Relaxed crystal structures

Sc2SiI2 (R-3m), relaxed in r2SCAN:
{"group": "R-3m", "cell": {"a": 4.003, "c": 31.58}, "sites": [["Sc", "6c", 0, 0, 0.3792], ["Si", "3a", 0, 0, 0], ["I", "6c", 0, 0, 0.2271]]}
